Relaxed point defects in IrN2 (P21/c)

Each is one defect in a periodic cell, named by the atoms that it adds and removes. Nearby atoms may have rearranged, and its site needn't be the most stable one. Unless it was free, the lattice is the bulk crystal's, which may come from another functional.

One interstitial Ni atom (Ir32N64Ni, charge +2), loosely relaxed in r2SCAN:
97
Lattice="0 9.7974 0 -9.6736 4.8987 -0.0202 -3.0368 4.8987 9.2693" pbc="T T T"
N -3.509 2.874 0.748
N -8.338 7.768 0.703
N -3.512 7.79 0.74
N -8.341 12.673 0.712
N -6.063 4.42 0.907
N -1.164 4.398 0.858
N -6.047 9.317 0.941
N -1.203 9.337 0.938
Ir -8.888 4.898 0.994
Ir -4.012 4.9 1.003
Ir -8.868 9.79 0.984
Ir -4.065 9.805 1.047
Ir -1.544 2.438 1.272
Ir -6.398 7.346 1.281
Ir -1.531 7.369 1.256
Ir -6.403 12.245 1.289
N -9.231 6.866 1.353
N -4.393 6.881 1.37
N -9.226 11.769 1.354
N -4.414 11.775 1.394
N -2.016 5.349 1.456
N -6.937 5.321 1.553
N -6.934 10.221 1.581
N -2.095 10.24 1.568
N -4.466 4.432 2.935
N -9.065 9.365 3.008
N -9.119 14.28 3.019
N -4.267 9.367 3.073
N -1.938 2.945 3.197
N -6.804 7.817 3.242
N -1.933 7.888 3.211
Ir -9.635 7.343 3.306
Ir -4.818 7.356 3.311
Ir -4.856 12.223 3.339
Ir -9.63 12.264 3.303
N -6.829 12.713 3.253
Ir -2.139 4.98 3.37
N -5.28 5.41 3.523
Ir -7.143 9.784 3.609
Ir -2.305 9.824 3.599
Ir -7.193 14.693 3.625
N -9.929 10.277 3.66
N -5.151 10.257 3.722
N -9.997 15.184 3.674
N -2.8 6.966 3.825
N -7.697 6.918 3.905
N -7.703 11.804 3.902
N -2.853 11.858 3.887
Ni -3.927 4.715 4.627
N -9.858 7.772 5.34
N -9.853 12.682 5.339
N -5.025 7.725 5.371
N -5.089 12.607 5.443
N -2.726 9.327 5.535
N -7.554 9.304 5.566
Ir -10.358 9.797 5.626
N -7.622 14.214 5.585
Ir -10.41 14.701 5.631
Ir -5.574 9.763 5.662
N -2.57 4.389 5.791
Ir -7.92 7.348 5.936
Ir -3.033 7.354 5.915
Ir -7.925 12.225 5.938
Ir -5.733 14.631 5.886
N -10.728 11.773 5.988
Ir -3.059 12.222 5.959
N -10.748 16.668 6.004
N -5.94 6.852 6.062
N -5.957 11.693 6.055
N -8.43 10.21 6.221
N -3.61 10.218 6.186
N -8.489 15.123 6.233
N -3.437 5.364 6.286
N -5.787 9.349 7.692
N -10.619 9.368 7.696
N -10.624 14.264 7.659
N -5.87 14.242 7.797
N -8.326 7.824 7.887
N -3.472 7.81 7.863
Ir -11.157 12.241 7.948
N -8.333 12.717 7.888
N -3.491 12.705 7.895
Ir -6.34 7.355 7.99
Ir -6.353 12.222 8.006
Ir -11.157 17.141 7.966
Ir -8.668 9.794 8.244
Ir -3.818 9.781 8.211
N -11.499 10.27 8.33
N -6.678 10.253 8.322
Ir -8.688 14.695 8.255
Ir -3.878 14.688 8.253
N -11.51 15.168 8.299
N -6.721 15.191 8.4
N -4.377 6.915 8.512
N -9.219 11.814 8.531
N -4.371 11.797 8.522
N -9.218 16.717 8.537

One interstitial Ni atom (Ir32N64Ni, charge -2), loosely relaxed in r2SCAN:
97
Lattice="0 9.7974 0 -9.6736 4.8987 -0.0202 -3.0368 4.8987 9.2693" pbc="T T T"
N -3.55 2.882 0.718
N -8.33 7.778 0.7
N -3.516 7.778 0.73
N -8.366 12.666 0.751
N -6.055 4.419 0.924
N -1.211 4.416 0.918
N -6.045 9.323 0.921
N -1.205 9.304 0.928
Ir -8.896 4.889 1.013
Ir -4.071 4.901 1.015
Ir -8.896 9.793 1.011
Ir -4.059 9.8 1.014
Ir -1.57 2.441 1.214
N -9.244 6.87 1.331
Ir -1.567 7.34 1.294
Ir -6.396 7.352 1.27
Ir -6.416 12.243 1.274
N -4.405 6.873 1.381
N -9.253 11.755 1.39
N -4.429 11.773 1.364
N -2.112 5.322 1.549
N -2.098 10.213 1.548
N -6.942 5.326 1.562
N -6.941 10.223 1.563
N -2.163 2.927 3.01
N -4.328 4.488 3.038
N -9.086 9.371 3.031
N -4.274 9.38 3.037
N -9.105 14.233 3.032
Ir -9.44 7.296 3.241
N -6.761 7.839 3.232
N -6.849 12.72 3.226
Ir -4.799 7.359 3.328
N -1.957 7.83 3.253
Ir -9.659 12.227 3.329
Ir -4.88 12.251 3.323
Ir -2.372 4.925 3.568
Ir -7.155 9.8 3.6
Ir -2.319 9.801 3.585
Ir -7.158 14.69 3.594
N -5.183 5.394 3.696
N -10.008 10.251 3.7
N -5.173 10.273 3.696
N -2.962 11.777 3.736
N -9.949 15.161 3.673
N -7.608 6.915 3.925
N -2.855 6.931 3.901
N -7.717 11.811 3.894
Ni -1.524 2.816 4.651
N -9.864 12.67 5.347
N -5.119 12.685 5.327
N -4.996 7.791 5.353
N -2.795 4.484 5.602
N -9.692 7.784 5.572
N -7.539 9.327 5.563
N -2.716 9.365 5.563
N -7.548 14.206 5.557
Ir -5.575 4.912 5.662
Ir -10.38 9.831 5.711
Ir -5.559 9.8 5.657
Ir -10.377 14.698 5.664
Ir -7.823 7.346 5.944
Ir -3.065 7.378 5.929
Ir -7.921 12.241 5.926
N -5.867 6.878 6.027
N -10.752 11.77 6.011
N -5.96 11.759 6.019
Ir -3.298 12.297 6.022
N -10.631 16.629 6.141
N -3.635 5.39 6.243
N -8.426 10.224 6.233
N -3.638 10.241 6.23
N -8.411 15.113 6.214
N -10.62 9.384 7.725
N -5.774 9.376 7.694
N -10.611 14.279 7.692
N -5.777 14.273 7.694
N -8.278 7.822 7.897
N -3.459 7.844 7.864
N -8.313 12.727 7.872
N -3.474 12.721 7.929
Ir -6.296 7.353 7.984
Ir -6.324 12.247 7.984
Ir -11.148 12.261 7.968
Ir -11.154 17.15 8.031
Ir -8.656 9.798 8.247
Ir -3.823 9.806 8.247
Ir -8.652 14.701 8.237
N -11.51 10.294 8.342
N -6.67 10.274 8.335
Ir -3.824 14.711 8.253
N -11.507 15.183 8.334
N -6.665 15.179 8.335
N -4.34 6.931 8.503
N -9.2 11.821 8.524
N -9.168 16.715 8.531
N -4.388 11.82 8.562

One interstitial Ni atom (Ir32N64Ni, charge -1, atomic moments summing to 2.8 μB), loosely relaxed in r2SCAN:
97
Lattice="0 9.7974 0 -9.6736 4.8987 -0.0202 -3.0368 4.8987 9.2693" pbc="T T T"
N -3.555 2.885 0.714
N -8.329 7.781 0.704
N -3.507 7.782 0.727
N -8.363 12.67 0.762
N -6.053 4.422 0.929
N -1.207 4.416 0.906
N -6.039 9.326 0.925
N -1.198 9.305 0.927
Ir -8.894 4.894 1.02
Ir -4.065 4.903 1.01
Ir -8.89 9.794 1.015
Ir -4.051 9.805 1.012
Ir -1.564 2.443 1.201
N -9.25 6.876 1.331
Ir -1.558 7.344 1.294
Ir -6.389 7.354 1.279
Ir -6.415 12.246 1.287
N -4.397 6.876 1.376
N -9.249 11.753 1.395
N -4.428 11.779 1.361
N -2.108 5.325 1.534
N -2.089 10.216 1.546
N -6.936 5.328 1.57
N -6.936 10.223 1.571
N -2.163 2.951 2.998
N -4.336 4.49 3.035
N -9.083 9.372 3.041
N -4.261 9.382 3.038
N -9.093 14.222 3.039
Ir -9.415 7.301 3.244
N -6.747 7.842 3.239
N -6.843 12.716 3.235
Ir -4.789 7.363 3.326
N -1.95 7.824 3.259
Ir -9.661 12.216 3.332
Ir -4.874 12.256 3.33
Ir -2.385 4.917 3.542
Ir -7.148 9.802 3.607
Ir -2.301 9.799 3.58
Ir -7.151 14.688 3.604
N -5.184 5.399 3.689
N -10.021 10.237 3.709
N -5.164 10.276 3.695
N -2.946 11.778 3.705
N -9.932 15.152 3.671
N -7.594 6.914 3.917
N -2.849 6.927 3.901
N -7.715 11.806 3.898
Ni -1.523 2.69 4.637
N -9.87 12.664 5.348
N -5.126 12.694 5.341
N -5 7.795 5.352
N -2.783 4.49 5.586
N -9.727 7.806 5.619
N -7.541 9.328 5.569
N -2.716 9.365 5.565
Ir -5.561 9.8 5.649
N -7.553 14.206 5.562
Ir -5.584 4.918 5.654
Ir -10.379 9.818 5.735
Ir -10.382 14.694 5.665
Ir -7.844 7.348 5.936
Ir -3.063 7.379 5.927
Ir -7.925 12.239 5.928
N -5.877 6.885 6.022
N -10.759 11.763 6.008
N -5.969 11.761 6.016
Ir -3.3 12.31 6.007
N -3.637 5.388 6.227
N -8.423 10.227 6.234
N -3.641 10.244 6.221
N -8.42 15.114 6.21
N -10.624 16.634 6.18
N -10.631 9.383 7.743
N -5.779 9.377 7.686
N -10.616 14.279 7.691
N -5.784 14.276 7.685
N -8.286 7.823 7.901
N -3.465 7.845 7.859
N -8.32 12.728 7.876
N -3.471 12.727 7.923
Ir -6.301 7.353 7.972
Ir -6.33 12.248 7.975
Ir -11.157 12.26 7.963
Ir -11.164 17.155 8.047
Ir -8.664 9.798 8.25
Ir -3.825 9.806 8.241
Ir -8.659 14.702 8.241
Ir -3.829 14.712 8.243
N -6.674 10.274 8.33
N -11.514 15.185 8.336
N -6.67 15.18 8.328
N -11.519 10.297 8.35
N -4.349 6.93 8.493
N -9.209 11.822 8.527
N -9.168 16.717 8.538
N -4.387 11.823 8.552

One interstitial Ni atom (Ir32N64Ni, charge +1, atomic moments summing to 0.9 μB), loosely relaxed in r2SCAN:
97
Lattice="0 9.7974 0 -9.6736 4.8987 -0.0202 -3.0368 4.8987 9.2693" pbc="T T T"
N -8.337 7.769 0.703
N -3.515 7.789 0.743
N -8.343 12.674 0.712
N -3.51 2.876 0.75
N -6.064 4.421 0.904
N -1.164 4.399 0.859
N -6.045 9.315 0.942
N -1.206 9.334 0.94
Ir -8.889 4.9 0.993
Ir -4.015 4.902 1.007
Ir -8.867 9.792 0.984
Ir -4.066 9.806 1.047
Ir -1.545 2.439 1.27
Ir -6.398 7.343 1.28
Ir -1.535 7.368 1.255
Ir -6.407 12.246 1.285
N -2.028 5.346 1.447
N -9.232 6.866 1.353
N -4.394 6.878 1.375
N -9.23 11.769 1.354
N -4.418 11.775 1.394
N -6.941 5.318 1.545
N -6.933 10.219 1.583
N -2.095 10.238 1.575
N -4.484 4.426 2.927
N -9.06 9.366 3.008
N -9.128 14.278 3.015
N -4.269 9.365 3.073
N -1.936 2.946 3.195
N -6.803 7.813 3.243
N -1.935 7.886 3.211
N -6.833 12.714 3.248
Ir -9.635 7.344 3.306
Ir -4.818 7.35 3.317
Ir -4.858 12.223 3.34
Ir -9.632 12.264 3.305
Ir -2.13 4.982 3.365
N -5.283 5.398 3.545
Ir -7.141 9.78 3.611
Ir -2.307 9.823 3.599
Ir -7.209 14.689 3.615
N -9.923 10.276 3.664
N -5.152 10.257 3.72
N -10.003 15.186 3.671
N -2.798 6.963 3.826
N -7.7 6.914 3.903
N -7.704 11.803 3.9
N -2.851 11.859 3.885
Ni -3.914 4.681 4.617
N -9.858 7.774 5.34
N -9.855 12.683 5.34
N -5.026 7.726 5.374
N -5.094 12.613 5.44
N -2.726 9.325 5.54
N -7.552 9.302 5.568
Ir -10.358 9.798 5.632
N -7.621 14.219 5.578
Ir -10.412 14.705 5.629
Ir -5.574 9.764 5.662
N -2.575 4.398 5.787
Ir -7.922 7.346 5.935
Ir -3.037 7.351 5.913
Ir -7.926 12.227 5.937
Ir -5.734 14.641 5.879
N -10.729 11.773 5.991
Ir -3.062 12.227 5.956
N -10.75 16.67 6.003
N -5.942 6.852 6.065
N -5.958 11.696 6.055
N -8.428 10.21 6.221
N -3.61 10.219 6.186
N -8.494 15.122 6.232
N -3.444 5.364 6.306
N -10.612 9.371 7.696
N -5.786 9.353 7.689
N -10.622 14.267 7.656
N -5.847 14.25 7.805
N -8.322 7.825 7.887
N -3.468 7.812 7.861
N -8.327 12.72 7.886
N -3.486 12.708 7.894
Ir -6.336 7.354 7.992
Ir -11.153 12.242 7.951
Ir -6.348 12.226 8.007
Ir -11.154 17.142 7.965
Ir -8.664 9.792 8.243
Ir -3.815 9.781 8.212
N -11.498 10.27 8.329
N -6.676 10.258 8.324
Ir -8.686 14.695 8.256
Ir -3.865 14.689 8.258
N -11.509 15.17 8.298
N -6.716 15.189 8.398
N -4.373 6.916 8.512
N -9.215 11.815 8.529
N -4.367 11.8 8.521
N -9.217 16.718 8.536
